Relaxed structures from a DFT study of the etch step (*O)SiF3 + HF(g) → *OH + SiF4(g) (HF breaking the last Si-O back bond, with a neighbouring group of the surface as the proton's relay; once the site has reacted with 2 HF) on amorphous SiO2 with 1.4 free OH per nm²

They can include metastable forms, forms that only their symmetry keeps from distorting, and reference structures, such as a clean host or a free molecule. Many lattices were held, and may come from another functional. Learned potentials proposed many of the starting structures, and made any amorphous part.

A slab (4 F, 10 H, 57 O and 29 Si atoms), relaxed in r2SCAN+rVV10 with the first 34 atoms held:
100
Lattice="12.0481 0 0 -0.1842 12.0409 0 0 0 25" pbc="T T F"
H 6.495 8.504 6
H 1.397 2.37 6.221
H 5.891 4.253 6.189
H 11.44 11.547 6.235
O 0.269 11.591 6.618
O 0.771 2.226 6.933
O 8.161 3.645 7.092
H 10.633 4.226 7.212
Si 6.606 3.958 7.436
Si 6.571 8.685 7.449
Si 0.771 0.764 7.654
O 7.192 10.182 7.744
H 2.94 4.14 7.884
Si 9.444 3.98 8.027
O 5.941 2.668 8.148
O 7.549 7.546 8.092
O 5.076 8.57 8.086
O 2.237 0.405 8.21
O 6.488 5.182 8.481
O 9.145 0.083 8.704
O 11.695 0.874 8.784
O 9.067 5.368 8.81
O 3.884 10.753 8.875
O 9.703 2.679 8.951
Si 7.654 6.183 8.968
Si 7.948 10.878 9.001
Si 3.326 0.06 9.347
Si 10.2 1.178 9.301
Si 4.285 9.267 9.312
O 8.806 9.659 9.647
O 2.968 8.441 9.835
O 6.863 11.426 10.101
O 5.329 9.28 10.562
O 2.308 11.819 10.685
Si 2.932 4.271 9.358
O 2.937 5.87 9.496
O 4.482 1.154 9.656
Si 5.343 2.526 9.663
O 4.314 3.718 9.992
O 1.717 3.591 10.231
O 7.337 6.461 10.511
Si 2.844 7.028 10.59
O 6.517 2.675 10.794
O 10.358 1.055 10.882
Si 9.199 9.511 11.242
O 1.411 6.814 11.34
O 4.146 7.029 11.571
O 9.08 3.212 11.718
O 9.045 7.983 11.722
O 10.647 10.075 11.689
Si 7.084 11.551 11.68
Si 1.314 3.269 11.786
O 11.749 3.083 11.913
Si 5.034 8.365 11.91
O 7.962 0.932 12.022
Si 10.38 2.225 11.997
Si 7.612 2.518 11.982
Si 7.727 7.058 11.959
O 8.106 10.375 12.052
Si 2.065 0.251 12.191
O 2.062 1.896 12.267
O 6.457 7.909 12.507
O 5.785 11.571 12.636
O 0.372 11.811 12.553
O 1.71 4.589 12.699
H 8.652 5.211 12.815
Si 1.24 6.158 12.819
O 4.137 9.248 12.906
O 8.03 5.91 13.045
Si 11.395 10.643 13.025
O 2.902 11.609 13.266
O 10.19 1.441 13.375
O 7.206 2.961 13.477
O 11.811 6.175 13.526
O 0.263 9.412 13.581
O 2.053 7.249 13.735
Si 3.628 10.33 13.984
O 10.29 11.176 14.143
Si 9.31 0.332 14.244
O 7.732 11.429 14.33
Si 6.112 11.728 14.258
Si 1.335 8.549 14.453
O 6.103 1.151 14.91
F 7.942 8.562 14.855
O 2.52 9.554 14.917
O 4.923 10.793 14.871
Si 7.291 2.275 14.982
Si 11.473 6.586 15.076
O 9.919 6.941 15.164
O 8.718 1.494 15.274
O 0.396 7.801 15.574
Si 8.551 7.467 15.795
F 7.503 6.327 15.99
O 6.98 3.347 16.119
O 11.657 5.292 16.07
H 0.472 5.104 16.449
H 7.714 3.868 16.473
H 10.3 4.654 16.725
F 9.445 4.431 17.075
F 8.828 8.124 17.192

A slab (4 F, 10 H, 57 O and 29 Si atoms), relaxed in r2SCAN+rVV10 with the first 34 atoms held:
100
Lattice="12.0481 0 0 -0.1842 12.0409 0 0 0 25" pbc="T T F"
H 6.495 8.504 6
H 1.397 2.37 6.221
H 5.891 4.253 6.189
H 11.44 11.547 6.235
O 0.269 11.591 6.618
O 0.771 2.226 6.933
O 8.161 3.645 7.092
H 10.633 4.226 7.212
Si 6.606 3.958 7.436
Si 6.571 8.685 7.449
Si 0.771 0.764 7.654
O 7.192 10.182 7.744
H 2.94 4.14 7.884
Si 9.444 3.98 8.027
O 5.941 2.668 8.148
O 7.549 7.546 8.092
O 5.076 8.57 8.086
O 2.237 0.405 8.21
O 6.488 5.182 8.481
O 9.145 0.083 8.704
O 11.695 0.874 8.784
O 9.067 5.368 8.81
O 3.884 10.753 8.875
O 9.703 2.679 8.951
Si 7.654 6.183 8.968
Si 7.948 10.878 9.001
Si 3.326 0.06 9.347
Si 10.2 1.178 9.301
Si 4.285 9.267 9.312
O 8.806 9.659 9.647
O 2.968 8.441 9.835
O 6.863 11.426 10.101
O 5.329 9.28 10.562
O 2.308 11.819 10.685
Si 2.923 4.268 9.36
O 2.918 5.867 9.498
O 4.48 1.155 9.654
Si 5.34 2.527 9.663
O 4.306 3.717 9.992
O 1.705 3.593 10.236
O 7.346 6.477 10.513
Si 2.852 7.027 10.59
O 6.511 2.67 10.797
O 10.33 1.049 10.886
Si 9.229 9.508 11.232
O 1.424 6.824 11.361
O 4.165 7.016 11.556
O 9.056 3.193 11.741
O 9.055 7.988 11.731
O 10.687 10.063 11.659
Si 7.095 11.532 11.676
Si 1.3 3.26 11.789
O 11.736 3.065 11.923
Si 5.036 8.364 11.905
Si 10.358 2.213 12.012
Si 7.579 2.527 12.013
Si 7.731 7.066 11.97
O 8.176 10.413 12.041
O 7.899 0.929 12.09
Si 2.075 0.252 12.193
O 2.065 1.898 12.266
O 6.467 7.945 12.509
O 5.798 11.421 12.618
O 0.382 11.819 12.56
O 1.698 4.583 12.708
Si 1.261 6.157 12.832
O 4.084 9.218 12.879
H 8.651 5.253 12.979
Si 11.4 10.646 13.008
O 7.978 5.934 13.073
O 2.922 11.612 13.261
O 10.175 1.419 13.386
O 7.146 2.993 13.491
O 0.283 9.41 13.544
O 11.838 6.169 13.579
O 2.066 7.243 13.761
Si 3.636 10.319 13.967
O 10.287 11.162 14.121
Si 9.277 0.305 14.236
Si 6.125 11.621 14.232
Si 1.358 8.58 14.431
O 7.741 11.337 14.359
O 6.05 1.062 14.769
O 2.526 9.575 14.92
O 4.94 10.7 14.866
Si 7.18 2.226 14.963
Si 11.537 6.639 15.105
O 8.628 1.469 15.237
F 8.964 4.559 15.383
O 10.043 6.691 15.529
O 0.423 7.874 15.581
O 6.633 3.112 16.157
O 0.109 5.344 16.162
H 1.003 5.446 16.52
Si 8.952 5.742 16.48
F 7.925 6.955 16.511
H 7.169 3.732 16.679
H 11.452 5.275 16.92
F 8.005 4.864 17.515
F 10.212 5.488 17.586

A slab (4 F, 10 H, 57 O and 29 Si atoms), relaxed in r2SCAN+rVV10 with the first 34 atoms held:
100
Lattice="12.0481 0 0 -0.1842 12.0409 0 0 0 25" pbc="T T F"
H 6.495 8.504 6
H 1.397 2.37 6.221
H 5.891 4.253 6.189
H 11.44 11.547 6.235
O 0.269 11.591 6.618
O 0.771 2.226 6.933
O 8.161 3.645 7.092
H 10.633 4.226 7.212
Si 6.606 3.958 7.436
Si 6.571 8.685 7.449
Si 0.771 0.764 7.654
O 7.192 10.182 7.744
H 2.94 4.14 7.884
Si 9.444 3.98 8.027
O 5.941 2.668 8.148
O 7.549 7.546 8.092
O 5.076 8.57 8.086
O 2.237 0.405 8.21
O 6.488 5.182 8.481
O 9.145 0.083 8.704
O 11.695 0.874 8.784
O 9.067 5.368 8.81
O 3.884 10.753 8.875
O 9.703 2.679 8.951
Si 7.654 6.183 8.968
Si 7.948 10.878 9.001
Si 3.326 0.06 9.347
Si 10.2 1.178 9.301
Si 4.285 9.267 9.312
O 8.806 9.659 9.647
O 2.968 8.441 9.835
O 6.863 11.426 10.101
O 5.329 9.28 10.562
O 2.308 11.819 10.685
Si 2.929 4.269 9.359
O 2.932 5.868 9.502
O 4.481 1.154 9.657
Si 5.343 2.527 9.663
O 4.31 3.716 9.994
O 1.712 3.593 10.234
O 7.331 6.49 10.504
Si 2.853 7.029 10.592
O 6.513 2.678 10.795
O 10.349 1.027 10.881
Si 9.209 9.515 11.237
O 1.421 6.826 11.351
O 4.157 7.028 11.57
O 9.081 3.174 11.689
O 9.044 7.997 11.743
O 10.666 10.072 11.663
Si 7.084 11.552 11.679
Si 1.305 3.258 11.785
O 11.747 3.052 11.915
Si 5.041 8.369 11.911
Si 10.369 2.204 11.993
Si 7.61 2.543 11.986
Si 7.732 7.055 11.959
O 8.143 10.409 12.048
O 7.915 0.94 12.073
Si 2.069 0.252 12.19
O 2.073 1.897 12.267
O 6.469 7.939 12.518
O 5.787 11.502 12.639
O 0.375 11.82 12.553
O 1.687 4.584 12.706
Si 1.235 6.154 12.815
O 8.056 5.814 12.91
O 4.114 9.231 12.903
Si 11.395 10.647 13.003
O 2.902 11.605 13.268
O 10.183 1.415 13.372
O 7.183 2.991 13.479
O 11.792 6.177 13.515
O 0.273 9.41 13.542
O 2.035 7.228 13.763
H 8.032 5.914 13.872
Si 3.623 10.322 13.981
O 10.287 11.157 14.125
Si 9.293 0.304 14.229
Si 6.116 11.679 14.256
Si 1.326 8.56 14.435
O 7.732 11.37 14.357
O 6.096 1.113 14.875
O 2.509 9.55 14.919
O 4.917 10.762 14.878
Si 7.263 2.257 14.953
Si 11.427 6.633 15.025
O 8.684 1.473 15.247
O 9.904 6.651 15.364
O 0.343 7.834 15.547
F 7.683 5.978 15.638
H 6.993 4.243 15.988
O 6.956 3.291 16.131
O 11.944 5.295 16.077
H 0.747 5.366 16.532
H 11.161 5.176 16.746
Si 8.805 6.48 16.725
F 8.965 8.019 17.092
F 9.912 5.387 17.389
F 7.803 6.136 17.945

A slab (4 F, 10 H, 57 O and 29 Si atoms), relaxed in r2SCAN+rVV10 with the first 34 atoms held:
100
Lattice="12.0481 0 0 -0.1842 12.0409 0 0 0 25" pbc="T T F"
H 6.495 8.504 6
H 1.397 2.37 6.221
H 5.891 4.253 6.189
H 11.44 11.547 6.235
O 0.269 11.591 6.618
O 0.771 2.226 6.933
O 8.161 3.645 7.092
H 10.633 4.226 7.212
Si 6.606 3.958 7.436
Si 6.571 8.685 7.449
Si 0.771 0.764 7.654
O 7.192 10.182 7.744
H 2.94 4.14 7.884
Si 9.444 3.98 8.027
O 5.941 2.668 8.148
O 7.549 7.546 8.092
O 5.076 8.57 8.086
O 2.237 0.405 8.21
O 6.488 5.182 8.481
O 9.145 0.083 8.704
O 11.695 0.874 8.784
O 9.067 5.368 8.81
O 3.884 10.753 8.875
O 9.703 2.679 8.951
Si 7.654 6.183 8.968
Si 7.948 10.878 9.001
Si 3.326 0.06 9.347
Si 10.2 1.178 9.301
Si 4.285 9.267 9.312
O 8.806 9.659 9.647
O 2.968 8.441 9.835
O 6.863 11.426 10.101
O 5.329 9.28 10.562
O 2.308 11.819 10.685
Si 2.939 4.267 9.355
O 2.956 5.866 9.489
O 4.483 1.151 9.655
Si 5.343 2.521 9.657
O 4.319 3.713 9.997
O 1.722 3.578 10.215
O 7.339 6.452 10.522
Si 2.854 7.024 10.581
O 6.53 2.657 10.77
O 10.363 1.037 10.882
Si 9.198 9.518 11.241
O 1.418 6.811 11.319
O 4.152 7.028 11.569
O 9.094 3.184 11.676
O 9.061 7.988 11.712
O 10.639 10.097 11.681
Si 7.078 11.551 11.681
Si 1.328 3.26 11.774
Si 7.63 2.528 11.949
O 11.765 3.068 11.903
Si 5.042 8.363 11.909
Si 10.39 2.222 11.984
Si 7.755 7.053 11.963
O 7.953 0.928 12.053
O 8.098 10.374 12.056
Si 2.057 0.248 12.188
O 2.077 1.891 12.263
O 6.467 7.908 12.504
O 5.776 11.566 12.637
O 0.36 11.827 12.554
O 1.746 4.583 12.67
Si 1.245 6.143 12.789
O 4.151 9.236 12.922
O 8.099 5.892 13.019
Si 11.381 10.657 13.02
O 2.882 11.589 13.263
O 10.189 1.455 13.375
O 7.17 2.984 13.428
O 11.815 6.138 13.48
H 8.848 6.021 13.618
O 0.242 9.426 13.577
O 2.034 7.241 13.725
Si 3.603 10.314 13.987
O 10.266 11.188 14.134
Si 9.29 0.347 14.219
Si 6.088 11.735 14.259
Si 1.288 8.531 14.442
O 7.712 11.429 14.352
F 8.516 8.597 14.543
O 6.095 1.171 14.898
Si 7.285 2.299 14.917
O 2.489 9.528 14.91
O 4.888 10.813 14.874
Si 11.63 6.367 15.099
O 8.689 1.517 15.248
O 10.013 6.364 15.324
O 0.324 7.769 15.533
H 6.652 4.253 15.747
O 7.091 3.447 16.031
O 0.169 5.127 15.962
H 9.697 5.744 15.991
Si 8.103 8.396 16.033
F 7.52 6.958 16.268
H 1.018 5.223 16.397
F 6.966 9.406 16.398
F 9.308 8.655 16.99

A slab (4 F, 10 H, 57 O and 29 Si atoms), relaxed in r2SCAN+rVV10 with the first 34 atoms held:
100
Lattice="12.0481 0 0 -0.1842 12.0409 0 0 0 25" pbc="T T F"
H 6.495 8.504 6
H 1.397 2.37 6.221
H 5.891 4.253 6.189
H 11.44 11.547 6.235
O 0.269 11.591 6.618
O 0.771 2.226 6.933
O 8.161 3.645 7.092
H 10.633 4.226 7.212
Si 6.606 3.958 7.436
Si 6.571 8.685 7.449
Si 0.771 0.764 7.654
O 7.192 10.182 7.744
H 2.94 4.14 7.884
Si 9.444 3.98 8.027
O 5.941 2.668 8.148
O 7.549 7.546 8.092
O 5.076 8.57 8.086
O 2.237 0.405 8.21
O 6.488 5.182 8.481
O 9.145 0.083 8.704
O 11.695 0.874 8.784
O 9.067 5.368 8.81
O 3.884 10.753 8.875
O 9.703 2.679 8.951
Si 7.654 6.183 8.968
Si 7.948 10.878 9.001
Si 3.326 0.06 9.347
Si 10.2 1.178 9.301
Si 4.285 9.267 9.312
O 8.806 9.659 9.647
O 2.968 8.441 9.835
O 6.863 11.426 10.101
O 5.329 9.28 10.562
O 2.308 11.819 10.685
Si 2.931 4.277 9.361
O 2.939 5.875 9.5
O 4.48 1.154 9.655
Si 5.34 2.526 9.66
O 4.313 3.718 9.992
O 1.716 3.611 10.245
O 7.34 6.457 10.511
Si 2.841 7.031 10.596
O 6.513 2.668 10.793
O 10.349 1.049 10.882
Si 9.205 9.507 11.24
O 1.405 6.824 11.341
O 4.142 7.033 11.577
O 9.071 3.208 11.718
O 9.045 7.981 11.724
O 10.656 10.069 11.682
Si 7.089 11.546 11.68
Si 1.299 3.283 11.795
O 11.736 3.081 11.904
Si 5.038 8.364 11.91
O 7.96 0.928 12.03
Si 10.372 2.221 11.995
Si 7.604 2.513 11.982
Si 7.733 7.046 11.961
O 8.116 10.376 12.053
Si 2.069 0.263 12.189
O 2.058 1.911 12.27
O 6.462 7.902 12.501
O 0.374 11.824 12.546
O 5.793 11.559 12.64
O 1.648 4.609 12.723
H 8.619 5.16 12.762
Si 1.206 6.189 12.827
O 4.146 9.254 12.906
O 8.045 5.887 13.032
Si 11.405 10.647 13.013
O 2.91 11.62 13.261
O 10.191 1.439 13.376
O 7.196 2.961 13.473
O 11.763 6.266 13.512
O 0.286 9.426 13.569
O 2.049 7.26 13.735
Si 3.641 10.342 13.98
O 10.294 11.171 14.128
Si 9.316 0.329 14.247
O 7.742 11.416 14.342
Si 6.122 11.723 14.26
Si 1.357 8.571 14.454
O 6.109 1.147 14.902
O 9.892 7.528 14.921
O 2.539 9.571 14.92
O 4.931 10.796 14.875
Si 7.29 2.278 14.979
Si 11.331 6.812 14.995
F 7.502 8.521 15.012
O 8.717 1.495 15.27
O 0.41 7.843 15.578
Si 8.777 8.201 15.854
O 11.155 5.562 16.043
O 6.981 3.36 16.104
H 11.956 5.174 16.411
F 9.307 9.529 16.495
H 7.73 3.771 16.569
H 9.87 4.85 16.777
F 8.388 7.226 17.017
F 9.226 4.348 17.263

A slab (4 F, 10 H, 57 O and 29 Si atoms), relaxed in r2SCAN+rVV10 with the first 34 atoms held:
100
Lattice="12.0481 0 0 -0.1842 12.0409 0 0 0 25" pbc="T T F"
H 6.495 8.504 6
H 1.397 2.37 6.221
H 5.891 4.253 6.189
H 11.44 11.547 6.235
O 0.269 11.591 6.618
O 0.771 2.226 6.933
O 8.161 3.645 7.092
H 10.633 4.226 7.212
Si 6.606 3.958 7.436
Si 6.571 8.685 7.449
Si 0.771 0.764 7.654
O 7.192 10.182 7.744
H 2.94 4.14 7.884
Si 9.444 3.98 8.027
O 5.941 2.668 8.148
O 7.549 7.546 8.092
O 5.076 8.57 8.086
O 2.237 0.405 8.21
O 6.488 5.182 8.481
O 9.145 0.083 8.704
O 11.695 0.874 8.784
O 9.067 5.368 8.81
O 3.884 10.753 8.875
O 9.703 2.679 8.951
Si 7.654 6.183 8.968
Si 7.948 10.878 9.001
Si 3.326 0.06 9.347
Si 10.2 1.178 9.301
Si 4.285 9.267 9.312
O 8.806 9.659 9.647
O 2.968 8.441 9.835
O 6.863 11.426 10.101
O 5.329 9.28 10.562
O 2.308 11.819 10.685
Si 2.93 4.276 9.36
O 2.936 5.874 9.5
O 4.48 1.155 9.655
Si 5.34 2.526 9.661
O 4.312 3.719 9.992
O 1.715 3.607 10.243
O 7.34 6.456 10.511
Si 2.84 7.031 10.595
O 6.513 2.669 10.794
O 10.349 1.049 10.882
Si 9.205 9.506 11.24
O 1.405 6.824 11.342
O 4.142 7.031 11.575
O 9.072 3.207 11.722
O 9.044 7.981 11.724
O 10.656 10.067 11.683
Si 7.089 11.546 11.679
Si 1.3 3.281 11.794
O 11.736 3.08 11.906
Si 5.037 8.363 11.909
O 7.958 0.928 12.031
Si 10.372 2.219 11.996
Si 7.603 2.514 11.984
Si 7.731 7.046 11.962
O 8.118 10.377 12.053
Si 2.069 0.261 12.19
O 2.057 1.908 12.27
O 6.46 7.902 12.5
O 0.376 11.82 12.548
O 5.795 11.555 12.641
O 1.653 4.607 12.719
H 8.617 5.163 12.772
Si 1.21 6.186 12.826
O 4.144 9.252 12.904
O 8.039 5.889 13.036
Si 11.406 10.643 13.015
O 2.911 11.619 13.262
O 10.195 1.432 13.375
O 7.194 2.961 13.475
O 11.768 6.259 13.514
O 0.287 9.422 13.569
O 2.053 7.257 13.736
Si 3.642 10.341 13.98
O 10.296 11.166 14.132
Si 9.317 0.324 14.247
O 7.744 11.411 14.344
Si 6.124 11.718 14.261
Si 1.36 8.567 14.454
O 6.11 1.143 14.901
O 9.896 7.518 14.917
O 2.54 9.569 14.92
O 4.934 10.79 14.876
Si 7.291 2.274 14.979
Si 11.336 6.805 14.996
F 7.498 8.496 14.991
O 8.719 1.492 15.267
O 0.413 7.838 15.578
Si 8.753 8.143 15.849
O 11.159 5.556 16.046
O 6.983 3.352 16.108
H 11.959 5.165 16.411
H 7.732 3.753 16.581
F 9.256 9.445 16.561
H 9.879 4.822 16.783
F 8.34 7.113 16.956
F 9.253 4.3 17.269

A slab (10 H, 57 O and 28 Si atoms), relaxed in r2SCAN+rVV10 with the first 34 atoms held:
95
Lattice="12.0481 0 0 -0.1842 12.0409 0 0 0 25" pbc="T T F"
H 6.495 8.504 6
H 1.397 2.37 6.221
H 5.891 4.253 6.189
H 11.44 11.547 6.235
O 0.269 11.591 6.618
O 0.771 2.226 6.933
O 8.161 3.645 7.092
H 10.633 4.226 7.212
Si 6.606 3.958 7.436
Si 6.571 8.685 7.449
Si 0.771 0.764 7.654
O 7.192 10.182 7.744
H 2.94 4.14 7.884
Si 9.444 3.98 8.027
O 5.941 2.668 8.148
O 7.549 7.546 8.092
O 5.076 8.57 8.086
O 2.237 0.405 8.21
O 6.488 5.182 8.481
O 9.145 0.083 8.704
O 11.695 0.874 8.784
O 9.067 5.368 8.81
O 3.884 10.753 8.875
O 9.703 2.679 8.951
Si 7.654 6.183 8.968
Si 7.948 10.878 9.001
Si 3.326 0.06 9.347
Si 10.2 1.178 9.301
Si 4.285 9.267 9.312
O 8.806 9.659 9.647
O 2.968 8.441 9.835
O 6.863 11.426 10.101
O 5.329 9.28 10.562
O 2.308 11.819 10.685
Si 2.931 4.278 9.357
O 2.956 5.876 9.495
O 4.483 1.152 9.654
Si 5.334 2.526 9.653
O 4.313 3.719 9.994
O 1.717 3.598 10.225
O 7.338 6.444 10.525
Si 2.844 7.028 10.594
O 6.52 2.677 10.771
O 10.343 1.029 10.882
Si 9.211 9.524 11.241
O 1.415 6.813 11.334
O 4.149 7.037 11.576
O 9.091 3.185 11.651
O 9.042 7.999 11.73
O 10.659 10.085 11.672
Si 7.079 11.549 11.678
Si 1.32 3.279 11.785
Si 7.628 2.537 11.936
O 11.759 3.062 11.895
Si 5.026 8.377 11.915
Si 10.387 2.22 11.98
Si 7.735 7.074 11.957
O 7.913 0.943 12.076
O 8.129 10.402 12.054
Si 2.058 0.264 12.187
O 2.081 1.908 12.259
O 6.456 7.918 12.507
O 0.355 11.851 12.541
O 5.774 11.527 12.621
O 1.709 4.598 12.693
Si 1.221 6.169 12.822
O 4.146 9.257 12.925
Si 11.399 10.659 13.012
O 8.186 5.981 13.064
H 7.642 5.221 13.305
O 2.885 11.61 13.264
O 10.168 1.454 13.366
O 7.216 3.079 13.417
O 11.794 6.198 13.488
O 0.292 9.452 13.55
O 2.047 7.263 13.727
Si 3.605 10.336 13.995
O 10.273 11.188 14.117
Si 9.292 0.335 14.219
Si 6.092 11.738 14.234
H 9.24 6.741 14.376
O 7.71 11.428 14.355
Si 1.312 8.551 14.452
O 6.091 1.208 14.787
Si 7.286 2.318 14.891
O 2.51 9.552 14.926
O 4.898 10.837 14.879
Si 11.36 6.646 15.028
O 9.848 7.176 14.999
O 8.681 1.522 15.236
O 0.342 7.832 15.543
O 6.998 3.463 15.981
O 11.485 5.379 16.036
H 0.284 5.221 16.458
H 7.585 3.53 16.737

A slab (10 H, 57 O and 28 Si atoms), relaxed in r2SCAN+rVV10 with the first 34 atoms held:
95
Lattice="12.0481 0 0 -0.1842 12.0409 0 0 0 25" pbc="T T F"
H 6.495 8.504 6
H 1.397 2.37 6.221
H 5.891 4.253 6.189
H 11.44 11.547 6.235
O 0.269 11.591 6.618
O 0.771 2.226 6.933
O 8.161 3.645 7.092
H 10.633 4.226 7.212
Si 6.606 3.958 7.436
Si 6.571 8.685 7.449
Si 0.771 0.764 7.654
O 7.192 10.182 7.744
H 2.94 4.14 7.884
Si 9.444 3.98 8.027
O 5.941 2.668 8.148
O 7.549 7.546 8.092
O 5.076 8.57 8.086
O 2.237 0.405 8.21
O 6.488 5.182 8.481
O 9.145 0.083 8.704
O 11.695 0.874 8.784
O 9.067 5.368 8.81
O 3.884 10.753 8.875
O 9.703 2.679 8.951
Si 7.654 6.183 8.968
Si 7.948 10.878 9.001
Si 3.326 0.06 9.347
Si 10.2 1.178 9.301
Si 4.285 9.267 9.312
O 8.806 9.659 9.647
O 2.968 8.441 9.835
O 6.863 11.426 10.101
O 5.329 9.28 10.562
O 2.308 11.819 10.685
Si 2.931 4.276 9.358
O 2.957 5.874 9.492
O 4.484 1.151 9.654
Si 5.338 2.524 9.659
O 4.312 3.715 9.994
O 1.714 3.599 10.229
O 7.343 6.441 10.52
Si 2.851 7.026 10.593
O 6.516 2.672 10.788
O 10.341 1.057 10.883
Si 9.208 9.527 11.239
O 1.422 6.811 11.333
O 4.161 7.03 11.568
O 9.071 3.217 11.715
O 9.052 7.996 11.708
O 10.649 10.101 11.673
Si 7.078 11.546 11.68
Si 1.314 3.279 11.788
O 11.747 3.079 11.904
Si 7.742 7.072 11.947
Si 5.039 8.367 11.914
O 7.949 0.929 12.038
Si 10.378 2.229 11.996
Si 7.607 2.515 11.973
O 8.107 10.377 12.053
Si 2.059 0.259 12.188
O 2.07 1.905 12.26
O 6.472 7.911 12.514
O 0.357 11.848 12.544
O 5.777 11.559 12.632
O 1.701 4.595 12.698
H 8.608 5.159 12.724
Si 1.216 6.166 12.818
O 4.148 9.245 12.916
O 8.124 5.935 13.042
Si 11.398 10.66 13.015
O 2.888 11.601 13.262
O 10.17 1.453 13.375
O 7.197 2.979 13.464
O 11.777 6.201 13.467
O 0.288 9.444 13.539
O 2.037 7.252 13.733
Si 3.607 10.321 13.989
O 10.282 11.186 14.127
Si 9.299 0.33 14.236
O 7.717 11.421 14.341
Si 6.095 11.719 14.253
H 9.2 6.779 14.353
Si 1.305 8.546 14.448
O 6.083 1.153 14.885
O 9.827 7.231 14.941
O 2.504 9.543 14.918
O 4.905 10.795 14.873
Si 7.271 2.269 14.956
Si 11.328 6.666 15
O 8.693 1.499 15.265
O 0.323 7.829 15.531
O 11.387 5.393 16.004
O 6.932 3.339 16.101
H 7.618 3.934 16.411
H 0.168 5.19 16.442

A slab (10 H, 57 O and 28 Si atoms), relaxed in r2SCAN+rVV10 with the first 34 atoms held:
95
Lattice="12.0481 0 0 -0.1842 12.0409 0 0 0 25" pbc="T T F"
H 6.495 8.504 6
H 1.397 2.37 6.221
H 5.891 4.253 6.189
H 11.44 11.547 6.235
O 0.269 11.591 6.618
O 0.771 2.226 6.933
O 8.161 3.645 7.092
H 10.633 4.226 7.212
Si 6.606 3.958 7.436
Si 6.571 8.685 7.449
Si 0.771 0.764 7.654
O 7.192 10.182 7.744
H 2.94 4.14 7.884
Si 9.444 3.98 8.027
O 5.941 2.668 8.148
O 7.549 7.546 8.092
O 5.076 8.57 8.086
O 2.237 0.405 8.21
O 6.488 5.182 8.481
O 9.145 0.083 8.704
O 11.695 0.874 8.784
O 9.067 5.368 8.81
O 3.884 10.753 8.875
O 9.703 2.679 8.951
Si 7.654 6.183 8.968
Si 7.948 10.878 9.001
Si 3.326 0.06 9.347
Si 10.2 1.178 9.301
Si 4.285 9.267 9.312
O 8.806 9.659 9.647
O 2.968 8.441 9.835
O 6.863 11.426 10.101
O 5.329 9.28 10.562
O 2.308 11.819 10.685
Si 2.932 4.278 9.357
O 2.963 5.876 9.491
O 4.484 1.151 9.654
Si 5.333 2.525 9.653
O 4.313 3.717 9.995
O 1.718 3.599 10.224
O 7.339 6.438 10.527
Si 2.847 7.027 10.591
O 6.519 2.674 10.772
O 10.337 1.03 10.882
Si 9.211 9.524 11.241
O 1.418 6.81 11.327
O 4.152 7.035 11.575
O 9.088 3.185 11.652
O 9.039 7.999 11.73
O 10.658 10.086 11.669
Si 7.076 11.546 11.679
Si 1.32 3.28 11.785
Si 7.626 2.536 11.938
O 11.758 3.061 11.889
Si 5.026 8.377 11.915
Si 10.387 2.221 11.981
Si 7.734 7.072 11.958
O 7.906 0.941 12.087
O 8.129 10.402 12.054
Si 2.054 0.264 12.186
O 2.082 1.909 12.258
O 6.456 7.919 12.507
O 0.348 11.858 12.536
O 5.769 11.517 12.617
O 1.709 4.599 12.69
Si 1.219 6.169 12.815
O 4.142 9.253 12.925
Si 11.395 10.664 13.01
O 8.176 5.986 13.076
H 7.708 5.155 13.23
O 2.877 11.605 13.264
O 10.167 1.457 13.366
O 7.214 3.092 13.418
O 11.781 6.206 13.455
O 0.294 9.462 13.545
O 2.039 7.264 13.722
Si 3.596 10.33 13.995
O 10.265 11.191 14.112
Si 9.283 0.338 14.215
Si 6.085 11.731 14.229
H 9.198 6.79 14.424
O 7.701 11.426 14.356
Si 1.302 8.549 14.451
O 6.076 1.207 14.766
Si 7.274 2.312 14.892
O 2.503 9.545 14.928
O 4.89 10.832 14.878
Si 11.331 6.66 14.979
O 9.844 7.276 14.965
O 8.666 1.527 15.224
O 0.316 7.83 15.524
O 11.489 5.317 15.876
O 7.051 3.396 16.059
H 6.242 3.912 16.067
H 11.052 5.287 16.729
